Relaxed surfaces of Ti2Ge (I4/mmm)

Miller indices refer to the conventional cell with roughly a = 3.7 Å, c = 14.2 Å. A slab's termination, or an adsorbate's site, needn't be the most stable one. Unless it was free, the lattice is the bulk crystal's, which may come from another functional.

A (001) slab with Cl added as an adsorbate (1 Cl, 16 Ge and 32 Ti atoms, net moment 3.9 μB), relaxed in RPBE with the first 24 atoms held:
49
Lattice="7.4641 0 0 -0.0005 7.4641 0 0 0 27.1077" pbc="T T F"
Ti 3.73 3.73 6.387
Ti 7.462 3.73 6.373
Ti 3.73 7.463 6.373
Ti 7.462 7.462 6.359
Ge 1.861 1.861 6.583
Ge 5.599 1.862 6.583
Ge 1.861 5.599 6.583
Ge 5.598 5.599 6.582
Ti 3.73 1.869 8.655
Ti 7.462 1.864 8.66
Ti 1.868 3.73 8.655
Ti 5.591 3.73 8.655
Ti 3.73 5.592 8.655
Ti 7.462 5.596 8.659
Ti 1.864 7.463 8.66
Ti 5.596 7.463 8.659
Ge 1.865 1.866 10.688
Ge 5.595 1.865 10.687
Ge 1.865 5.596 10.687
Ge 5.596 5.596 10.685
Ti 3.731 3.731 11.268
Ti 7.461 3.731 11.265
Ti 3.73 7.462 11.265
Ti 7.462 7.462 11.264
Ti 5.602 1.87 13.342
Ti 1.87 5.602 13.342
Ti 5.602 5.602 13.345
Ti 1.871 1.871 13.353
Ge 0.006 0.006 13.921
Ge 3.735 0.005 13.922
Ge 0.005 3.735 13.922
Ge 3.735 3.735 13.923
Ti 1.87 0.016 15.95
Ti 5.602 0.012 15.939
Ti 0.016 1.87 15.95
Ti 5.602 3.728 15.939
Ti 0.012 5.602 15.939
Ti 3.728 5.602 15.939
Ti 3.724 1.87 15.95
Ti 1.87 3.724 15.95
Ge 0.009 0.009 18.002
Ge 3.731 0.009 18.001
Ge 0.008 3.731 18.001
Ge 3.731 3.732 18.001
Ti 5.602 1.87 18.276
Ti 1.87 5.602 18.276
Ti 5.602 5.602 18.262
Ti 1.87 1.87 18.606
Cl 1.87 1.87 20.872

A (001) slab with OH added as an adsorbate (16 Ge, 1 H, 1 O and 32 Ti atoms, net moment 3.9 μB), relaxed in RPBE with the first 24 atoms held:
50
Lattice="7.4641 0 0 -0.0005 7.4641 0 0 0 27.1077" pbc="T T F"
Ti 3.73 3.73 6.387
Ti 7.462 3.73 6.373
Ti 3.73 7.463 6.373
Ti 7.462 7.462 6.359
Ge 1.861 1.861 6.583
Ge 5.599 1.862 6.583
Ge 1.861 5.599 6.583
Ge 5.598 5.599 6.582
Ti 3.73 1.869 8.655
Ti 7.462 1.864 8.66
Ti 1.868 3.73 8.655
Ti 5.591 3.73 8.655
Ti 3.73 5.592 8.655
Ti 7.462 5.596 8.659
Ti 1.864 7.463 8.66
Ti 5.596 7.463 8.659
Ge 1.865 1.866 10.688
Ge 5.595 1.865 10.687
Ge 1.865 5.596 10.687
Ge 5.596 5.596 10.685
Ti 3.731 3.731 11.268
Ti 7.461 3.731 11.265
Ti 3.73 7.462 11.265
Ti 7.462 7.462 11.264
Ti 5.596 1.864 13.341
Ti 1.864 5.596 13.341
Ti 5.596 5.596 13.345
Ti 1.864 1.864 13.353
Ge 0 0 13.922
Ge 3.728 -0.001 13.923
Ge -0.001 3.728 13.923
Ge 3.729 3.729 13.923
Ti 5.596 0.008 15.939
Ti 3.719 1.865 15.949
Ti 1.864 3.719 15.949
Ti 5.596 3.721 15.939
Ti 0.008 5.596 15.939
Ti 3.72 5.596 15.939
Ti 1.865 0.012 15.952
Ti 0.011 1.865 15.952
Ge 0.002 0.002 18.007
Ge 3.728 0 18.008
Ge 0 3.728 18.008
Ge 3.728 3.728 18.011
Ti 5.595 1.864 18.255
Ti 1.863 5.596 18.255
Ti 5.597 5.597 18.255
Ti 1.866 1.866 18.645
O 1.808 1.808 20.464
H 1.518 1.518 21.336

A (001) slab (16 Ge and 32 Ti atoms, net moment 4.6 μB), relaxed in RPBE with the first 24 atoms held:
48
Lattice="7.4641 0 0 -0.0005 7.4641 0 0 0 27.1077" pbc="T T F"
Ti 3.73 3.73 6.387
Ti 7.462 3.73 6.373
Ti 3.73 7.463 6.373
Ti 7.462 7.462 6.359
Ge 1.861 1.861 6.583
Ge 5.599 1.862 6.583
Ge 1.861 5.599 6.583
Ge 5.598 5.599 6.582
Ti 3.73 1.869 8.655
Ti 7.462 1.864 8.66
Ti 1.868 3.73 8.655
Ti 5.591 3.73 8.655
Ti 3.73 5.592 8.655
Ti 7.462 5.596 8.659
Ti 1.864 7.463 8.66
Ti 5.596 7.463 8.659
Ge 1.865 1.866 10.688
Ge 5.595 1.865 10.687
Ge 1.865 5.596 10.687
Ge 5.596 5.596 10.685
Ti 3.731 3.731 11.268
Ti 7.461 3.731 11.265
Ti 3.73 7.462 11.265
Ti 7.462 7.462 11.264
Ti 1.872 1.872 13.344
Ti 5.604 1.872 13.342
Ti 1.872 5.604 13.342
Ti 5.603 5.604 13.34
Ge 0.005 0.005 13.921
Ge 3.739 0.005 13.922
Ge 0.005 3.739 13.922
Ge 3.738 3.739 13.923
Ti 1.872 0.008 15.95
Ti 0.008 1.872 15.95
Ti 3.736 1.872 15.949
Ti 1.871 3.737 15.949
Ti 5.604 0.003 15.954
Ti 5.604 3.741 15.954
Ti 0.003 5.604 15.954
Ti 3.741 5.604 15.954
Ge 0.008 0.008 18.029
Ge 3.735 0.009 18.028
Ge 0.009 3.735 18.028
Ge 3.735 3.735 18.026
Ti 1.873 1.873 18.25
Ti 5.603 1.873 18.238
Ti 1.873 5.603 18.238
Ti 5.603 5.603 18.222
